Relaxed structures: Pnma PtSi(101) on I41/amd YSi2(103)

5 cells of PtSi(101) on 4 of YSi2(103), with [10-1] along [010]; the film is strained by +4.3% and −3.2% in the plane and −0.9% along its normal. The learned potential PET-MAD placed the film on the substrate, for up to three pairs of terminations. DFT then relaxed up to 6 Å on each side of the interface, with the rest of the substrate held and the rest of the film rigid, and the same atoms of each slab alone.

The interface (60 Pt, 124 Si and 32 Y atoms), relaxed in r2SCAN+rVV10:
216
Lattice="-7.9054 0 0 0 -18.8037 0 0 0 38.4" pbc="T T F"
Si -3.96 -14.223 7.534
Si -0.007 -14.223 7.534
Si -5.936 -4.821 7.534
Si -1.983 -4.821 7.534
Si -3.953 -10.127 8.095
Si 0 -10.127 8.095
Si -5.929 -0.725 8.095
Si -1.977 -0.725 8.095
Y -5.933 -16.29 8.379
Y -1.98 -16.29 8.379
Y -3.957 -6.888 8.379
Y -0.004 -6.888 8.379
Si -7.904 -18.559 8.93
Si -3.951 -18.559 8.93
Si -5.927 -9.158 8.93
Si -1.975 -9.158 8.93
Y -5.935 -12.366 8.992
Y -1.982 -12.366 8.992
Y -3.959 -2.964 8.992
Y -0.006 -2.964 8.992
Si -3.956 -14.573 9.793
Si -0.003 -14.573 9.793
Si -5.932 -5.171 9.793
Si -1.979 -5.171 9.793
Si -3.958 -16.84 10.557
Si -0.005 -16.84 10.557
Si -5.935 -7.438 10.557
Si -1.982 -7.438 10.557
Si -3.956 -12.816 11.326
Si -0.003 -12.816 11.326
Y -3.955 -9.673 11.306
Y -0.003 -9.673 11.306
Si -5.932 -3.415 11.326
Si -1.979 -3.415 11.326
Y -5.932 -0.271 11.306
Y -1.979 -0.271 11.306
Y -5.931 -15.012 12.105
Y -1.979 -15.012 12.105
Si -5.931 -11.855 12.069
Si -1.979 -11.855 12.069
Y -3.955 -5.61 12.105
Y -0.002 -5.61 12.105
Si -3.955 -2.453 12.069
Si -0.002 -2.453 12.069
Si -3.953 -17.241 12.825
Si 0 -17.241 12.825
Si -5.929 -7.839 12.825
Si -1.976 -7.839 12.825
Si -5.929 -10.057 13.57
Si -1.976 -10.057 13.57
Si -3.953 -0.655 13.57
Si 0 -0.655 13.57
Si -3.953 -15.438 14.344
Si -0.005 -15.375 14.294
Y -3.961 -12.214 14.327
Y -0.013 -12.246 14.298
Si -5.895 -6.026 14.344
Y -1.991 -2.867 14.338
Y -5.895 -2.828 14.338
Si -1.998 -6.073 14.386
Y -2.015 -17.619 15.042
Y -5.927 -17.585 15.057
Y -7.852 -8.226 15.051
Y -3.976 -8.224 15.058
Si -7.894 -5.088 15.107
Si -5.905 -14.49 15.233
Si -2.005 -14.477 15.172
Si -3.952 -5.036 15.239
Si -5.896 -10.433 15.863
Si -3.976 -1.011 15.892
Si -7.858 -0.909 15.87
Si -2.033 -10.155 15.964
Si -2.051 -12.508 16.498
Si -7.878 -3.182 16.471
Si -5.93 -12.677 16.714
Si -3.954 -3.26 16.811
Y -0.02 -14.99 17.275
Si -0.002 -17.966 17.37
Y -5.966 -5.556 17.426
Si -4.082 -18.032 17.451
Si -5.749 -8.705 17.475
Y -1.979 -5.574 17.45
Y -3.992 -14.865 17.871
Y -7.891 -10.79 17.852
Y -1.915 -1.462 17.919
Si -2.08 -8.655 17.985
Y -5.934 -1.469 18.099
Si -2.041 -17.089 18.2
Y -4.011 -11.049 18.2
Si -7.809 -7.683 18.228
Si -7.898 -3.781 18.623
Si -6.074 -17.154 18.737
Si -1.486 -13.074 18.653
Si -6.379 -13.076 18.991
Si -4.08 -7.496 18.96
Si -4.027 -3.672 19.185
Pt -6.55 -15.135 20.208
Pt -2.678 -9.306 20.322
Pt -6.278 -3.751 20.345
Si -1.089 -15.065 20.446
Pt -6.623 -7.393 20.382
Pt -2.716 -5.59 20.396
Pt -6.647 -18.719 20.527
Pt -2.668 -16.897 20.457
Pt -2.761 -13.163 20.527
Pt -6.586 -11.276 20.525
Si -1.156 -11.23 20.549
Si -1.143 -7.406 20.494
Si -1.257 -3.704 20.525
Pt -2.774 -1.867 20.576
Si -1.154 -0.011 20.561
Si -4.307 -18.752 21.125
Si -4.278 -15.048 21.083
Si -4.269 -11.223 21.173
Si -4.349 -7.481 21.341
Si -4.251 -3.707 21.595
Si -6.358 -9.32 21.899
Si -6.36 -5.583 21.934
Si -6.348 -1.869 21.914
Si -6.356 -16.846 21.985
Si -6.375 -13.22 21.951
Si -1.659 -9.408 22.613
Si -1.642 -5.646 22.633
Si -1.647 -16.88 22.672
Si -1.681 -13.175 22.695
Si -1.664 -1.823 22.733
Pt -0.068 -15.011 22.847
Pt -0.139 -3.742 22.768
Pt -0.138 -18.77 22.919
Pt -4.05 -16.843 22.875
Pt -4.103 -13.144 22.905
Pt -0.163 -11.302 22.907
Pt -4.02 -9.378 22.873
Pt -0.136 -7.549 22.854
Pt -4.008 -5.648 22.96
Pt -4.067 -1.755 22.999
Pt -6.373 -16.897 24.414
Pt -6.386 -13.153 24.423
Pt -6.383 -9.376 24.379
Pt -6.404 -5.621 24.382
Pt -6.41 -1.904 24.405
Pt -2.442 -18.724 24.469
Pt -2.422 -14.983 24.45
Pt -2.459 -11.245 24.462
Pt -2.427 -7.482 24.464
Pt -2.425 -3.705 24.471
Si -4.843 -18.767 24.589
Si -4.811 -15.021 24.578
Si -4.842 -11.255 24.56
Si -4.83 -7.506 24.603
Si -4.835 -3.746 24.621
Si -0.102 -18.782 25.303
Si -0.102 -15.022 25.303
Si -0.102 -11.261 25.303
Si -0.102 -7.5 25.303
Si -0.102 -3.739 25.303
Si -2.173 -16.878 26
Si -2.173 -13.118 26
Si -2.173 -9.357 26
Si -2.173 -5.596 26
Si -2.173 -1.835 26
Pt -7.763 -16.897 26.838
Si -5.375 -16.892 26.753
Pt -7.763 -13.136 26.838
Si -5.375 -13.132 26.753
Pt -7.763 -9.375 26.838
Si -5.375 -9.371 26.753
Pt -7.763 -5.614 26.838
Si -5.375 -5.61 26.753
Pt -7.763 -1.854 26.838
Si -5.375 -1.849 26.753
Pt -3.824 -18.775 26.898
Pt -3.824 -15.014 26.898
Pt -3.824 -11.253 26.898
Pt -3.824 -7.492 26.898
Pt -3.824 -3.732 26.898
Pt -6.19 -18.764 28.39
Pt -2.171 -16.893 28.387
Pt -6.19 -15.003 28.39
Pt -2.171 -13.132 28.387
Pt -6.19 -11.243 28.39
Pt -2.171 -9.371 28.387
Pt -6.19 -7.482 28.39
Pt -2.171 -5.611 28.387
Pt -6.19 -3.721 28.39
Pt -2.171 -1.85 28.387
Si -0.695 -18.773 28.649
Si -0.695 -15.012 28.649
Si -0.695 -11.251 28.649
Si -0.695 -7.49 28.649
Si -0.695 -3.73 28.649
Si -3.927 -18.778 29.372
Si -3.927 -15.017 29.372
Si -3.927 -11.256 29.372
Si -3.927 -7.495 29.372
Si -3.927 -3.735 29.372
Si -6.06 -16.887 30.168
Si -6.06 -13.127 30.168
Si -6.06 -9.366 30.168
Si -6.06 -5.605 30.168
Si -6.06 -1.844 30.168
Pt -7.713 -18.782 30.793
Pt -3.72 -16.899 30.754
Pt -7.713 -15.021 30.793
Pt -3.72 -13.138 30.754
Pt -7.713 -11.261 30.793
Pt -3.72 -9.377 30.754
Pt -7.713 -7.5 30.793
Pt -3.72 -5.616 30.754
Pt -7.713 -3.739 30.793
Pt -3.72 -1.856 30.754
Si -1.301 -16.9 30.921
Si -1.301 -13.139 30.921
Si -1.301 -9.378 30.921
Si -1.301 -5.617 30.921
Si -1.301 -1.857 30.921

The strained slab of Pnma PtSi(101) alone (60 Pt and 60 Si atoms), relaxed in r2SCAN+rVV10:
120
Lattice="-7.9054 0 0 0 -18.8037 0 0 0 24" pbc="T T F"
Si -1.066 -15.059 6.673
Si -1.064 -11.297 6.671
Si -1.064 -7.538 6.671
Si -1.064 -3.779 6.671
Si -1.065 -0.018 6.673
Pt -2.506 -16.945 6.803
Pt -2.506 -13.182 6.803
Pt -2.506 -9.422 6.803
Pt -2.506 -5.664 6.803
Pt -2.506 -1.905 6.803
Pt -6.575 -18.795 6.95
Pt -6.575 -15.034 6.95
Pt -6.575 -11.273 6.949
Pt -6.575 -7.512 6.949
Pt -6.575 -3.752 6.949
Si -4.228 -18.794 7.506
Si -4.228 -15.034 7.506
Si -4.228 -11.273 7.506
Si -4.228 -7.512 7.507
Si -4.228 -3.751 7.506
Si -6.292 -16.915 8.283
Si -6.292 -13.154 8.283
Si -6.292 -9.393 8.283
Si -6.292 -5.633 8.283
Si -6.292 -1.872 8.283
Si -1.668 -16.94 8.974
Si -1.668 -13.179 8.973
Si -1.667 -9.418 8.974
Si -1.667 -5.658 8.973
Si -1.668 -1.897 8.973
Pt -4.032 -16.899 9.267
Pt -0.216 -15.065 9.264
Pt -4.032 -13.139 9.267
Pt -0.216 -11.305 9.264
Pt -4.031 -9.379 9.267
Pt -0.215 -7.544 9.264
Pt -4.031 -5.617 9.267
Pt -0.216 -3.783 9.264
Pt -4.032 -1.855 9.267
Pt -0.216 -0.022 9.264
Pt -2.473 -18.778 10.84
Pt -6.415 -16.936 10.755
Pt -2.473 -15.018 10.84
Pt -6.414 -13.176 10.755
Pt -2.473 -11.257 10.84
Pt -6.414 -9.415 10.755
Pt -2.473 -7.496 10.84
Pt -6.414 -5.654 10.755
Pt -2.473 -3.735 10.84
Pt -6.414 -1.894 10.755
Si -4.859 -15.046 10.901
Si -4.859 -11.286 10.901
Si -4.859 -7.525 10.901
Si -4.859 -3.764 10.9
Si -4.859 -0.003 10.9
Si -0.129 -15.05 11.65
Si -0.129 -11.289 11.65
Si -0.129 -7.529 11.65
Si -0.129 -3.768 11.65
Si -0.129 -0.007 11.65
Si -2.199 -16.907 12.346
Si -2.199 -13.146 12.346
Si -2.199 -9.385 12.346
Si -2.199 -5.625 12.346
Si -2.199 -1.864 12.346
Si -5.401 -16.921 13.099
Si -5.401 -13.16 13.099
Si -5.401 -9.399 13.099
Si -5.401 -5.639 13.099
Si -5.401 -1.878 13.099
Pt -7.79 -16.925 13.184
Pt -3.85 -15.043 13.244
Pt -7.79 -13.164 13.184
Pt -3.85 -11.282 13.244
Pt -7.79 -9.404 13.184
Pt -3.85 -7.521 13.244
Pt -7.79 -5.643 13.184
Pt -3.85 -3.76 13.244
Pt -7.79 -1.882 13.184
Pt -3.85 0 13.244
Pt -6.216 -18.793 14.736
Pt -2.197 -16.921 14.734
Pt -6.216 -15.032 14.736
Pt -2.197 -13.161 14.734
Pt -6.216 -11.271 14.736
Pt -2.197 -9.4 14.734
Pt -6.216 -7.51 14.736
Pt -2.197 -5.639 14.734
Pt -6.216 -3.75 14.736
Pt -2.197 -1.878 14.734
Si -0.722 -18.801 14.995
Si -0.722 -15.04 14.995
Si -0.722 -11.28 14.995
Si -0.722 -7.519 14.995
Si -0.722 -3.758 14.995
Si -3.953 -15.045 15.718
Si -3.953 -11.285 15.718
Si -3.953 -7.524 15.718
Si -3.953 -3.763 15.718
Si -3.953 -0.002 15.718
Si -6.086 -16.916 16.514
Si -6.086 -13.155 16.514
Si -6.086 -9.394 16.514
Si -6.086 -5.633 16.514
Si -6.086 -1.873 16.514
Pt -3.746 -16.927 17.1
Pt -7.739 -15.05 17.14
Pt -3.746 -13.166 17.1
Pt -7.739 -11.289 17.14
Pt -3.746 -9.406 17.1
Pt -7.739 -7.528 17.14
Pt -3.746 -5.645 17.1
Pt -7.739 -3.768 17.14
Pt -3.746 -1.884 17.1
Pt -7.739 -0.007 17.14
Si -1.327 -16.928 17.267
Si -1.327 -13.167 17.267
Si -1.327 -9.407 17.267
Si -1.327 -5.646 17.267
Si -1.327 -1.885 17.267
